Relaxed structures: Cmcm ScSi(010) on R-3c Cr2O3(10-11)

5 cells of ScSi(010) on 3 of Cr2O3(10-11), with [10-1] along [1-10-1]; the film is strained by −0.9% and −2.5% in the plane and +0.6% along its normal. The learned potential PET-MAD placed the film on the substrate, for up to three pairs of terminations. DFT then relaxed up to 6 Å on each side of the interface, with the rest of the substrate held and the rest of the film rigid, and the same atoms of each slab alone.

The strained slab of Cmcm ScSi(010) alone (30 Sc and 30 Si atoms), relaxed in r2SCAN+rVV10:
60
Lattice="2.4715 4.7607 0 -12.3576 4.7607 0 0 0 25.6" pbc="T T F"
Sc -0.892 1.24 6.561
Sc -5.34 4.096 6.561
Sc -1.88 5.048 6.561
Sc -9.789 6.952 6.561
Sc -6.329 7.905 6.561
Si -3.116 2.668 6.993
Si 0.344 3.62 6.993
Si -11.025 4.572 6.993
Si -7.565 5.524 6.993
Si -4.105 6.476 6.993
Si -4.846 2.192 8.636
Si -1.386 3.144 8.636
Si 2.074 4.096 8.636
Si -9.295 5.048 8.636
Si -5.835 6 8.636
Sc 0.838 1.716 9.222
Sc -7.07 3.62 9.222
Sc -3.61 4.572 9.222
Sc -0.15 5.524 9.222
Sc -8.059 7.428 9.222
Sc -4.845 2.192 11.405
Sc -1.385 3.144 11.405
Sc 2.075 4.096 11.405
Sc -9.294 5.048 11.405
Sc -5.834 6 11.405
Si 0.839 1.715 12
Si -7.07 3.62 12
Si -3.61 4.572 12
Si -0.149 5.524 12
Si -8.058 7.428 12
Si -0.891 1.24 13.601
Si -5.34 4.096 13.601
Si -1.879 5.048 13.601
Si -9.788 6.952 13.601
Si -6.328 7.905 13.601
Sc -3.116 2.668 14.196
Sc 0.345 3.62 14.196
Sc -11.024 4.572 14.196
Sc -7.564 5.524 14.196
Sc -4.104 6.476 14.196
Sc -0.895 1.239 16.34
Sc -5.344 4.095 16.34
Sc -1.884 5.047 16.34
Sc -9.792 6.952 16.34
Sc -6.332 7.904 16.34
Si -3.12 2.668 16.953
Si 0.341 3.62 16.953
Si -11.028 4.572 16.953
Si -7.568 5.524 16.953
Si -4.108 6.476 16.953
Si -4.849 2.193 18.549
Si -1.389 3.145 18.549
Si 2.071 4.098 18.549
Si -9.298 5.05 18.549
Si -5.838 6.002 18.549
Sc 0.835 1.718 19.024
Sc -7.074 3.622 19.024
Sc -3.614 4.574 19.024
Sc -0.154 5.526 19.024
Sc -8.063 7.431 19.024
